Relaxed structures from a DFT study of SiPh(OMe)3 adsorbed on TiN(111), with a full layer of NH in the places of the next N

They can include metastable forms and reference structures, such as a clean host or a free molecule. Learned potentials proposed many of the starting structures, and made any amorphous part.

A slab (C9H33N76O22SiTi76), relaxed in r2SCAN+rVV10 with the first 76 atoms held:
217
Lattice="13.0203 0 0 -6.5102 11.2759 0 0 0 34" pbc="T T F"
O 1.713 0.198 5
O 6.853 0.791 5
O 11.992 1.385 5
O 4.112 1.978 5
O 9.251 2.572 5
O 1.371 3.165 5
O 6.51 3.759 5
O -1.371 4.352 5
O 3.769 4.946 5
O 8.909 5.539 5
O 1.028 6.133 5
O 6.168 6.726 5
O -1.713 7.319 5
O 3.426 7.913 5
O -4.454 8.506 5
O 0.685 9.1 5
O 5.825 9.693 5
O -2.056 10.287 5
O 3.084 10.88 5
Ti 3.426 0.396 5.95
Ti 8.566 0.989 5.95
Ti 0.685 1.583 5.95
Ti 5.825 2.176 5.95
Ti 10.964 2.769 5.95
Ti 3.084 3.363 5.95
Ti 8.223 3.957 5.95
Ti 0.343 4.55 5.95
Ti 5.482 5.143 5.95
Ti -2.398 5.737 5.95
Ti 2.741 6.33 5.95
Ti 7.881 6.924 5.95
Ti 0 7.517 5.95
Ti 5.14 8.111 5.95
Ti -2.741 8.704 5.95
Ti 2.398 9.298 5.95
Ti -5.482 9.891 5.95
Ti -0.343 10.485 5.95
Ti 4.797 11.078 5.95
N 0 0 7.17
N 5.14 0.594 7.17
N 10.279 1.187 7.17
N 2.398 1.78 7.17
N 7.538 2.374 7.17
N -0.343 2.967 7.17
N 4.797 3.561 7.17
N 9.937 4.154 7.17
N 2.056 4.748 7.17
N 7.195 5.341 7.17
N -0.685 5.935 7.17
N 4.454 6.528 7.17
N -3.426 7.122 7.17
N 1.713 7.715 7.17
N 6.853 8.309 7.17
N -1.028 8.902 7.17
N 4.112 9.495 7.17
N -3.769 10.089 7.17
N 1.371 10.682 7.17
Ti 1.713 0.198 8.389
Ti 6.853 0.791 8.389
Ti 11.992 1.385 8.389
Ti 4.112 1.978 8.389
Ti 9.251 2.572 8.389
Ti 1.371 3.165 8.389
Ti 6.51 3.759 8.389
Ti -1.371 4.352 8.389
Ti 3.769 4.946 8.389
Ti 8.909 5.539 8.389
Ti 1.028 6.133 8.389
Ti 6.168 6.726 8.389
Ti -1.713 7.319 8.389
Ti 3.426 7.913 8.389
Ti -4.454 8.506 8.389
Ti 0.685 9.1 8.389
Ti 5.825 9.693 8.389
Ti -2.056 10.287 8.389
Ti 3.084 10.88 8.389
N 3.428 0.395 9.607
N 8.567 0.989 9.61
N 0.685 1.583 9.608
N 5.826 2.177 9.609
N 10.964 2.77 9.61
N 3.085 3.365 9.609
N 8.224 3.957 9.611
N 0.344 4.55 9.609
N 5.483 5.144 9.611
N -2.397 5.736 9.61
N 2.743 6.331 9.611
N 7.881 6.923 9.61
N 0.002 7.517 9.61
N 5.14 8.11 9.611
N -2.739 8.703 9.608
N 2.399 9.297 9.611
N -5.482 9.891 9.607
N -0.341 10.484 9.609
N 4.797 11.079 9.609
Ti 5.143 0.593 10.828
Ti 10.28 1.187 10.834
Ti 2.401 1.779 10.82
Ti 7.539 2.374 10.832
Ti -0.341 2.967 10.829
Ti 4.8 3.563 10.833
Ti 9.94 4.154 10.835
Ti 2.059 4.75 10.833
Ti 7.198 5.342 10.834
Ti -0.682 5.934 10.833
Ti 4.457 6.529 10.836
Ti -3.424 7.121 10.831
Ti 1.717 7.715 10.835
Ti 6.855 8.31 10.83
Ti -1.024 8.901 10.83
Ti 4.114 9.498 10.831
Ti -3.766 10.088 10.827
Ti 1.372 10.682 10.833
Ti -6.51 11.274 10.829
N 1.715 0.199 12.041
N 4.113 1.977 12.042
N 1.372 3.163 12.042
N -1.713 7.321 12.049
N -4.453 8.506 12.048
N 5.826 9.694 12.049
N -2.053 10.286 12.046
N 6.854 0.791 12.051
N 11.993 1.385 12.05
N 9.255 2.571 12.053
N 6.511 3.759 12.053
N -1.37 4.351 12.053
N 3.77 4.947 12.056
N 8.909 5.539 12.051
N 1.031 6.133 12.055
N 6.168 6.723 12.053
N 3.426 7.911 12.054
N 0.687 9.101 12.052
N 3.086 10.88 12.053
Ti 3.428 0.398 13.27
Ti 8.572 0.99 13.284
Ti 0.69 1.584 13.274
Ti 5.83 2.174 13.282
Ti 10.973 2.772 13.295
Ti 3.085 3.359 13.273
Ti 8.225 3.955 13.281
Ti 0.337 4.553 13.278
Ti 5.481 5.135 13.297
Ti -2.401 5.739 13.281
Ti 2.739 6.323 13.304
Ti 7.88 6.924 13.284
Ti 0.001 7.521 13.281
Ti 5.142 8.113 13.275
Ti -2.742 8.708 13.281
Ti 2.403 9.299 13.284
Ti -5.479 9.892 13.278
Ti -0.341 10.487 13.285
Ti 4.804 11.08 13.286
N 2.401 1.782 14.346
N -0.687 5.938 14.349
N -3.768 10.094 14.339
N 0.007 0.001 14.351
N 5.139 0.595 14.351
N 10.283 1.187 14.359
N 7.542 2.372 14.355
N -0.337 2.968 14.353
N 4.798 3.553 14.352
N 9.937 4.157 14.357
N 2.053 4.742 14.354
N 7.197 5.341 14.359
N 4.458 6.531 14.355
N -3.426 7.124 14.356
N 1.713 7.716 14.361
N 6.855 8.31 14.354
N -1.029 8.904 14.356
N 4.116 9.495 14.356
N 1.373 10.682 14.356
H 0.054 0.006 15.365
H 5.097 0.594 15.364
H 10.293 1.185 15.373
H 2.407 1.728 15.359
H 7.529 2.371 15.369
H -0.22 2.931 15.361
H 4.723 3.469 15.361
H 9.934 4.148 15.371
H 2.001 4.589 15.355
H 7.217 5.332 15.373
H -0.69 5.947 15.362
H 4.504 6.579 15.366
H -3.42 7.129 15.37
H 1.71 7.734 15.376
H 6.872 8.331 15.368
H -1.04 8.907 15.37
H 4.123 9.501 15.37
H -3.765 10.116 15.352
H 1.373 10.687 15.37
H 3.407 5.493 16.851
H -0.715 4.495 17.192
H 5.091 5.091 17.221
H 0.734 5.518 17.205
O 1.044 3.467 17.3
O 3.776 3.55 17.493
C 4.058 4.945 17.54
C 0.277 4.618 17.631
H -3.735 8.499 17.663
C -3.809 9.579 17.72
H 7.061 9.588 17.736
H -1.681 9.884 17.683
C -2.655 10.357 17.731
C 1.359 0.3 17.825
C 3.759 0.467 17.791
C 2.51 1.1 17.845
H 4.662 1.068 17.79
C -5.058 10.191 17.761
H 0.381 0.77 17.853
Si 2.375 2.928 18.063
H 3.932 5.342 18.552
H 0.187 4.733 18.713
O 2.178 3.38 19.627
H 4.141 3.396 20.333
C 3.142 3.051 20.618
H 3.179 1.97 20.782
H 2.852 3.539 21.548

A slab (C9H33N76O22SiTi76), relaxed in r2SCAN+rVV10 with the first 76 atoms held:
217
Lattice="13.0203 0 0 -6.5102 11.2759 0 0 0 34" pbc="T T F"
O 1.713 0.198 5
O 6.853 0.791 5
O 11.992 1.385 5
O 4.112 1.978 5
O 9.251 2.572 5
O 1.371 3.165 5
O 6.51 3.759 5
O -1.371 4.352 5
O 3.769 4.946 5
O 8.909 5.539 5
O 1.028 6.133 5
O 6.168 6.726 5
O -1.713 7.319 5
O 3.426 7.913 5
O -4.454 8.506 5
O 0.685 9.1 5
O 5.825 9.693 5
O -2.056 10.287 5
O 3.084 10.88 5
Ti 3.426 0.396 5.95
Ti 8.566 0.989 5.95
Ti 0.685 1.583 5.95
Ti 5.825 2.176 5.95
Ti 10.964 2.769 5.95
Ti 3.084 3.363 5.95
Ti 8.223 3.957 5.95
Ti 0.343 4.55 5.95
Ti 5.482 5.143 5.95
Ti -2.398 5.737 5.95
Ti 2.741 6.33 5.95
Ti 7.881 6.924 5.95
Ti 0 7.517 5.95
Ti 5.14 8.111 5.95
Ti -2.741 8.704 5.95
Ti 2.398 9.298 5.95
Ti -5.482 9.891 5.95
Ti -0.343 10.485 5.95
Ti 4.797 11.078 5.95
N 0 0 7.17
N 5.14 0.594 7.17
N 10.279 1.187 7.17
N 2.398 1.78 7.17
N 7.538 2.374 7.17
N -0.343 2.967 7.17
N 4.797 3.561 7.17
N 9.937 4.154 7.17
N 2.056 4.748 7.17
N 7.195 5.341 7.17
N -0.685 5.935 7.17
N 4.454 6.528 7.17
N -3.426 7.122 7.17
N 1.713 7.715 7.17
N 6.853 8.309 7.17
N -1.028 8.902 7.17
N 4.112 9.495 7.17
N -3.769 10.089 7.17
N 1.371 10.682 7.17
Ti 1.713 0.198 8.389
Ti 6.853 0.791 8.389
Ti 11.992 1.385 8.389
Ti 4.112 1.978 8.389
Ti 9.251 2.572 8.389
Ti 1.371 3.165 8.389
Ti 6.51 3.759 8.389
Ti -1.371 4.352 8.389
Ti 3.769 4.946 8.389
Ti 8.909 5.539 8.389
Ti 1.028 6.133 8.389
Ti 6.168 6.726 8.389
Ti -1.713 7.319 8.389
Ti 3.426 7.913 8.389
Ti -4.454 8.506 8.389
Ti 0.685 9.1 8.389
Ti 5.825 9.693 8.389
Ti -2.056 10.287 8.389
Ti 3.084 10.88 8.389
N 3.425 0.396 9.609
N 8.567 0.989 9.608
N 0.685 1.583 9.611
N 5.826 2.177 9.608
N 10.966 2.769 9.61
N 3.084 3.363 9.609
N 8.225 3.958 9.609
N 0.344 4.55 9.611
N 5.483 5.144 9.609
N -2.397 5.737 9.61
N 2.742 6.331 9.61
N 7.881 6.925 9.61
N 0.001 7.517 9.61
N 5.141 8.111 9.611
N -2.741 8.704 9.609
N 2.399 9.297 9.609
N -5.482 9.892 9.611
N -0.341 10.484 9.608
N 4.798 11.078 9.611
Ti 0.001 0 10.836
Ti 5.143 0.594 10.82
Ti 10.28 1.187 10.83
Ti 2.399 1.781 10.833
Ti 7.541 2.376 10.828
Ti -0.341 2.967 10.835
Ti 4.8 3.562 10.828
Ti 9.939 4.155 10.831
Ti 2.059 4.747 10.833
Ti 7.198 5.343 10.831
Ti -0.683 5.936 10.833
Ti 4.457 6.528 10.832
Ti -3.425 7.123 10.832
Ti 1.716 7.713 10.834
Ti 6.855 8.31 10.835
Ti -1.025 8.902 10.829
Ti 4.111 9.495 10.83
Ti -3.769 10.089 10.833
Ti 1.374 10.682 10.83
N 6.852 0.791 12.043
N 4.114 1.979 12.042
N 9.252 2.572 12.049
N 6.511 3.76 12.047
N 8.908 5.538 12.05
N -1.711 7.319 12.05
N -2.053 10.288 12.042
N 3.084 10.88 12.049
N 1.712 0.197 12.056
N 11.996 1.386 12.053
N 1.371 3.164 12.054
N -1.37 4.351 12.051
N 3.77 4.947 12.051
N 1.028 6.134 12.053
N 6.168 6.726 12.052
N 3.427 7.914 12.052
N -4.456 8.507 12.055
N 0.685 9.099 12.051
N 5.828 9.693 12.053
Ti 3.431 0.397 13.271
Ti 8.566 0.99 13.277
Ti 0.696 1.585 13.3
Ti 5.824 2.175 13.273
Ti 10.966 2.767 13.284
Ti 3.084 3.368 13.281
Ti 8.222 3.953 13.283
Ti 0.345 4.552 13.282
Ti 5.482 5.143 13.285
Ti -2.396 5.731 13.278
Ti 2.74 6.335 13.285
Ti 7.881 6.923 13.284
Ti -0.005 7.522 13.293
Ti 5.138 8.113 13.282
Ti -2.74 8.697 13.274
Ti 2.395 9.302 13.286
Ti -5.472 9.892 13.304
Ti -0.347 10.485 13.28
Ti 4.796 11.079 13.275
N 5.137 0.593 14.348
N 7.535 2.371 14.34
N -3.425 7.117 14.348
N 1.369 10.686 14.348
N 13.017 -0.001 14.355
N 10.279 1.185 14.354
N 2.406 1.784 14.351
N -0.342 2.967 14.36
N 4.797 3.558 14.353
N 9.936 4.152 14.356
N 2.057 4.751 14.354
N 7.196 5.339 14.357
N -0.687 5.933 14.357
N 4.455 6.53 14.356
N 1.713 7.717 14.358
N 6.853 8.307 14.361
N -1.032 8.904 14.356
N 4.112 9.498 14.355
N -3.763 10.089 14.351
H 12.96 0.002 15.366
H 5.173 0.622 15.363
H 10.251 1.177 15.368
H 2.541 1.752 15.357
H 7.517 2.346 15.353
H -0.346 2.99 15.374
H 4.813 3.521 15.367
H 9.933 4.154 15.371
H 2.068 4.736 15.369
H 7.197 5.329 15.372
H -0.68 5.936 15.371
H 4.454 6.522 15.37
H -3.4 7.095 15.36
H 1.71 7.72 15.372
H 6.829 8.289 15.375
H -1.085 8.972 15.368
H 4.107 9.492 15.37
H -3.604 10.111 15.353
H 1.338 10.72 15.361
H -5.161 10.922 16.946
H -4.074 8.493 16.991
H 1 1.378 17.065
O -2.415 9.677 17.343
C 1.552 0.555 17.523
O 2.939 0.879 17.484
H -2.601 7.646 17.51
H 9.17 2.414 17.629
C 8.117 0.542 17.722
C 8.202 1.931 17.7
C 7.042 2.698 17.748
H 7.106 3.78 17.714
C -3.21 8.54 17.662
H 2.508 11.218 17.668
C 5.801 2.078 17.821
H 4.899 2.681 17.844
H 0.306 10.116 17.81
C 0.365 11.2 17.802
C 5.695 0.68 17.854
Si -2.447 11.126 18.08
H 1.208 0.414 18.553
H -3.549 8.57 18.7
O -2.8 10.798 19.648
H 2.893 1.334 20.284
C 3.593 0.558 20.612
H 4.565 1.024 20.804
H 3.224 0.12 21.539

A slab (C9H33N76O22SiTi76), relaxed in r2SCAN+rVV10 with the first 76 atoms held:
217
Lattice="13.0203 0 0 -6.5102 11.2759 0 0 0 34" pbc="T T F"
O 1.713 0.198 5
O 6.853 0.791 5
O 11.992 1.385 5
O 4.112 1.978 5
O 9.251 2.572 5
O 1.371 3.165 5
O 6.51 3.759 5
O -1.371 4.352 5
O 3.769 4.946 5
O 8.909 5.539 5
O 1.028 6.133 5
O 6.168 6.726 5
O -1.713 7.319 5
O 3.426 7.913 5
O -4.454 8.506 5
O 0.685 9.1 5
O 5.825 9.693 5
O -2.056 10.287 5
O 3.084 10.88 5
Ti 3.426 0.396 5.95
Ti 8.566 0.989 5.95
Ti 0.685 1.583 5.95
Ti 5.825 2.176 5.95
Ti 10.964 2.769 5.95
Ti 3.084 3.363 5.95
Ti 8.223 3.957 5.95
Ti 0.343 4.55 5.95
Ti 5.482 5.143 5.95
Ti -2.398 5.737 5.95
Ti 2.741 6.33 5.95
Ti 7.881 6.924 5.95
Ti 0 7.517 5.95
Ti 5.14 8.111 5.95
Ti -2.741 8.704 5.95
Ti 2.398 9.298 5.95
Ti -5.482 9.891 5.95
Ti -0.343 10.485 5.95
Ti 4.797 11.078 5.95
N 0 0 7.17
N 5.14 0.594 7.17
N 10.279 1.187 7.17
N 2.398 1.78 7.17
N 7.538 2.374 7.17
N -0.343 2.967 7.17
N 4.797 3.561 7.17
N 9.937 4.154 7.17
N 2.056 4.748 7.17
N 7.195 5.341 7.17
N -0.685 5.935 7.17
N 4.454 6.528 7.17
N -3.426 7.122 7.17
N 1.713 7.715 7.17
N 6.853 8.309 7.17
N -1.028 8.902 7.17
N 4.112 9.495 7.17
N -3.769 10.089 7.17
N 1.371 10.682 7.17
Ti 1.713 0.198 8.389
Ti 6.853 0.791 8.389
Ti 11.992 1.385 8.389
Ti 4.112 1.978 8.389
Ti 9.251 2.572 8.389
Ti 1.371 3.165 8.389
Ti 6.51 3.759 8.389
Ti -1.371 4.352 8.389
Ti 3.769 4.946 8.389
Ti 8.909 5.539 8.389
Ti 1.028 6.133 8.389
Ti 6.168 6.726 8.389
Ti -1.713 7.319 8.389
Ti 3.426 7.913 8.389
Ti -4.454 8.506 8.389
Ti 0.685 9.1 8.389
Ti 5.825 9.693 8.389
Ti -2.056 10.287 8.389
Ti 3.084 10.88 8.389
N 3.427 0.396 9.609
N 8.566 0.99 9.61
N 0.685 1.583 9.609
N 5.826 2.177 9.61
N 10.965 2.769 9.61
N 3.084 3.364 9.609
N 8.224 3.956 9.61
N 0.344 4.549 9.61
N 5.483 5.144 9.61
N -2.397 5.737 9.609
N 2.742 6.33 9.609
N 7.881 6.924 9.61
N 0.001 7.517 9.61
N 5.14 8.111 9.61
N -2.74 8.705 9.608
N 2.399 9.298 9.61
N -5.482 9.891 9.609
N -0.341 10.486 9.609
N 4.798 11.078 9.61
Ti 0.003 0.001 10.835
Ti 5.144 0.595 10.829
Ti 10.281 1.187 10.831
Ti 2.399 1.782 10.829
Ti 7.539 2.374 10.837
Ti -0.341 2.968 10.833
Ti 4.799 3.561 10.831
Ti 9.938 4.154 10.832
Ti 2.058 4.748 10.832
Ti 7.197 5.342 10.831
Ti -0.681 5.934 10.831
Ti 4.456 6.529 10.833
Ti -3.424 7.122 10.83
Ti 1.716 7.713 10.829
Ti 6.852 8.31 10.831
Ti -1.025 8.902 10.827
Ti 4.113 9.495 10.831
Ti -3.769 10.089 10.829
Ti 1.373 10.684 10.834
N 4.114 1.98 12.046
N 8.909 5.538 12.048
N -1.712 7.322 12.048
N -4.453 8.508 12.049
N 0.684 9.1 12.048
N -2.053 10.285 12.044
N 3.085 10.881 12.05
N 1.711 0.198 12.05
N 6.851 0.791 12.056
N 11.993 1.385 12.052
N 9.252 2.571 12.052
N 1.37 3.166 12.051
N 6.509 3.758 12.053
N -1.369 4.352 12.05
N 3.77 4.946 12.051
N 1.028 6.133 12.052
N 6.168 6.726 12.05
N 3.428 7.912 12.051
N 5.827 9.692 12.052
Ti 3.422 0.398 13.261
Ti 8.567 0.988 13.285
Ti 0.687 1.583 13.287
Ti 5.823 2.171 13.293
Ti 10.965 2.767 13.283
Ti 3.084 3.366 13.278
Ti 8.225 3.957 13.283
Ti 0.342 4.551 13.286
Ti 5.483 5.141 13.284
Ti -2.398 5.737 13.278
Ti 2.741 6.332 13.284
Ti 7.885 6.923 13.276
Ti -0.001 7.521 13.282
Ti 5.143 8.11 13.286
Ti -2.737 8.705 13.287
Ti 2.402 9.294 13.276
Ti -5.476 9.891 13.293
Ti -0.345 10.49 13.29
Ti 4.796 11.077 13.277
N 2.402 1.78 14.347
N -3.425 7.12 14.339
N -3.767 10.088 14.348
N 1.374 10.677 14.348
N 0 0 14.357
N 5.134 0.591 14.355
N 10.28 1.184 14.357
N 7.54 2.374 14.358
N -0.343 2.967 14.359
N 4.795 3.559 14.359
N 9.937 4.155 14.351
N 2.056 4.748 14.356
N 7.197 5.341 14.352
N -0.687 5.935 14.353
N 4.456 6.527 14.357
N 1.712 7.717 14.356
N 6.855 8.306 14.356
N -1.03 8.903 14.357
N 4.112 9.495 14.355
H 4.992 0.553 15.359
H 10.285 1.183 15.372
H 2.44 1.788 15.358
H 7.544 2.383 15.373
H -0.337 2.966 15.373
H 4.793 3.556 15.373
H 9.945 4.182 15.365
H 2.06 4.75 15.37
H 7.215 5.366 15.365
H -0.707 5.958 15.367
H 4.45 6.526 15.371
H -3.411 7.137 15.352
H 1.701 7.723 15.37
H 6.894 8.291 15.37
H -0.977 8.925 15.371
H 4.112 9.488 15.369
H -3.678 10.135 15.357
H 1.395 10.635 15.359
H 6.469 11.264 15.371
H 6.63 0.329 16.859
H 1.639 0.339 16.976
O -2.901 11.116 17.292
H 8.496 4.715 17.459
H -2.06 4.945 17.543
C 8.947 5.696 17.564
C -2.69 5.825 17.612
H 7.063 6.732 17.575
C 8.142 6.828 17.63
O -0.618 9.818 17.616
C 2.443 0.548 17.688
H 2.657 1.619 17.669
C -2.112 7.084 17.733
H 1.287 10.557 17.698
C 0.263 10.934 17.711
H -1.031 7.179 17.757
C -4.298 8.085 17.754
C -2.905 8.237 17.811
H -4.941 8.96 17.797
Si -2.17 9.909 18.101
H 6.614 0.215 18.639
H 2.127 0.275 18.697
O -2.299 10.33 19.679
H -2.373 8.497 20.667
H -0.794 9.316 20.699
C -1.877 9.471 20.729
H -2.139 9.941 21.676

A slab (C9H33N76O22SiTi76), relaxed in rev-vdW-DF2 with the first 76 atoms held:
217
Lattice="13.0385 0 0 -6.5193 11.2917 0 0 0 34.0476" pbc="T T F"
O 1.715 0.198 5.007
O 6.863 0.792 5.007
O 12.009 1.387 5.007
O 4.118 1.981 5.007
O 9.264 2.576 5.007
O 1.373 3.169 5.007
O 6.519 3.764 5.007
O -1.373 4.358 5.007
O 3.774 4.953 5.007
O 8.921 5.547 5.007
O 1.029 6.142 5.007
O 6.177 6.735 5.007
O -1.715 7.329 5.007
O 3.431 7.924 5.007
O -4.46 8.518 5.007
O 0.686 9.113 5.007
O 5.833 9.707 5.007
O -2.059 10.301 5.007
O 3.088 10.895 5.007
Ti 3.431 0.397 5.958
Ti 8.578 0.99 5.958
Ti 0.686 1.585 5.958
Ti 5.833 2.179 5.958
Ti 10.979 2.773 5.958
Ti 3.088 3.368 5.958
Ti 8.234 3.962 5.958
Ti 0.344 4.556 5.958
Ti 5.49 5.15 5.958
Ti -2.401 5.745 5.958
Ti 2.745 6.339 5.958
Ti 7.892 6.934 5.958
Ti 0 7.527 5.958
Ti 5.147 8.122 5.958
Ti -2.745 8.716 5.958
Ti 2.401 9.311 5.958
Ti -5.49 9.905 5.958
Ti -0.344 10.5 5.958
Ti 4.804 11.094 5.958
N 0 0 7.18
N 5.147 0.595 7.18
N 10.293 1.189 7.18
N 2.401 1.782 7.18
N 7.549 2.377 7.18
N -0.344 2.971 7.18
N 4.804 3.566 7.18
N 9.951 4.16 7.18
N 2.059 4.755 7.18
N 7.205 5.348 7.18
N -0.686 5.943 7.18
N 4.46 6.537 7.18
N -3.431 7.132 7.18
N 1.715 7.726 7.18
N 6.863 8.321 7.18
N -1.029 8.915 7.18
N 4.118 9.508 7.18
N -3.774 10.103 7.18
N 1.373 10.697 7.18
Ti 1.715 0.198 8.401
Ti 6.863 0.792 8.401
Ti 12.009 1.387 8.401
Ti 4.118 1.981 8.401
Ti 9.264 2.576 8.401
Ti 1.373 3.169 8.401
Ti 6.519 3.764 8.401
Ti -1.373 4.358 8.401
Ti 3.774 4.953 8.401
Ti 8.921 5.547 8.401
Ti 1.029 6.142 8.401
Ti 6.177 6.735 8.401
Ti -1.715 7.329 8.401
Ti 3.431 7.924 8.401
Ti -4.46 8.518 8.401
Ti 0.686 9.113 8.401
Ti 5.833 9.707 8.401
Ti -2.059 10.301 8.401
Ti 3.088 10.895 8.401
N 3.43 0.396 9.622
N 8.579 0.991 9.621
N 0.686 1.585 9.624
N 5.834 2.18 9.621
N 10.981 2.774 9.624
N 3.088 3.368 9.623
N 8.236 3.964 9.622
N 0.344 4.556 9.624
N 5.49 5.152 9.623
N -2.401 5.745 9.623
N 2.745 6.34 9.624
N 7.892 6.935 9.623
N 0.001 7.527 9.623
N 5.148 8.123 9.623
N -2.744 8.717 9.622
N 2.402 9.31 9.623
N -5.49 9.906 9.624
N -0.342 10.499 9.621
N 4.805 11.094 9.624
Ti 5.149 0.595 10.838
Ti 10.295 1.189 10.847
Ti 2.401 1.784 10.849
Ti 7.551 2.38 10.845
Ti 4.805 3.568 10.845
Ti 9.953 4.161 10.847
Ti 2.061 4.754 10.849
Ti 7.207 5.351 10.847
Ti 4.463 6.538 10.849
Ti -3.43 7.133 10.848
Ti -1.027 8.914 10.846
Ti 4.117 9.508 10.847
Ti -3.775 10.104 10.848
Ti 1.376 10.697 10.846
Ti 0.001 0 10.852
Ti -0.342 2.972 10.851
Ti -0.685 5.945 10.85
Ti 1.718 7.725 10.851
Ti 6.863 8.322 10.85
N 1.715 0.198 12.071
N 6.862 0.793 12.059
N 12.012 1.388 12.069
N 4.119 1.982 12.06
N 9.266 2.576 12.065
N 1.373 3.169 12.07
N 6.519 3.766 12.063
N -1.372 4.358 12.067
N 3.775 4.954 12.067
N 8.921 5.546 12.065
N 1.029 6.143 12.069
N 6.176 6.735 12.068
N -1.714 7.33 12.067
N 3.431 7.925 12.069
N -4.462 8.519 12.069
N 0.686 9.112 12.067
N 5.836 9.707 12.069
N -2.057 10.303 12.059
N 3.088 10.895 12.065
Ti 3.435 0.397 13.291
Ti 8.578 0.991 13.293
Ti 0.695 1.587 13.312
Ti 5.832 2.178 13.287
Ti 10.981 2.772 13.3
Ti 3.088 3.371 13.298
Ti 8.234 3.96 13.297
Ti 0.345 4.558 13.297
Ti 5.489 5.15 13.301
Ti -2.4 5.742 13.296
Ti 2.744 6.343 13.3
Ti 7.892 6.933 13.296
Ti -0.004 7.533 13.309
Ti 5.146 8.125 13.298
Ti -2.743 8.711 13.288
Ti 2.399 9.315 13.301
Ti -5.48 9.906 13.317
Ti -0.345 10.501 13.292
Ti 4.802 11.094 13.291
N 13.036 0 14.38
N 5.145 0.594 14.374
N 10.293 1.188 14.38
N 2.408 1.786 14.379
N 7.545 2.375 14.364
N -0.343 2.972 14.386
N 4.804 3.564 14.377
N 9.949 4.158 14.383
N 2.059 4.757 14.381
N 7.206 5.346 14.382
N -0.688 5.942 14.384
N 4.461 6.539 14.382
N -3.431 7.128 14.374
N 1.716 7.728 14.385
N 6.863 8.319 14.386
N -1.033 8.918 14.381
N 4.118 9.511 14.382
N -3.769 10.103 14.378
N 1.37 10.701 14.376
H 12.989 0.001 15.4
H 5.185 0.619 15.397
H 10.275 1.181 15.403
H 2.51 1.754 15.398
H 7.532 2.361 15.387
H -0.343 2.989 15.409
H 4.818 3.529 15.4
H 9.949 4.162 15.407
H 2.068 4.744 15.405
H 7.21 5.343 15.406
H -0.678 5.939 15.408
H 4.46 6.533 15.406
H -3.426 7.12 15.396
H 1.715 7.73 15.409
H 6.85 8.302 15.41
H -1.077 8.999 15.401
H 4.115 9.506 15.406
H -3.625 10.106 15.391
H 1.344 10.73 15.399
H -5.241 10.92 17.06
H 0.865 1.349 17.3
H -3.984 8.428 17.346
H -2.346 7.715 17.431
O -2.389 9.768 17.394
O 2.845 0.9 17.619
C 1.469 0.516 17.687
H 8.998 2.824 17.687
H 6.834 4.056 17.708
H 9.011 0.335 17.789
C 8.064 0.879 17.816
C 5.64 2.263 17.847
C 8.057 2.275 17.758
H 4.692 2.809 17.847
C 6.843 2.966 17.771
C -2.983 8.533 17.798
C 6.86 0.178 17.895
C 5.628 0.857 17.915
H 0.356 10.377 17.934
Si -2.47 11.21 18.168
H 1.165 0.297 18.724
H -3.068 8.469 18.892
O -2.743 10.825 19.752
H 2.898 1.262 20.554
C 3.694 0.529 20.77
H 4.65 1.069 20.875
H 3.465 0.026 21.719
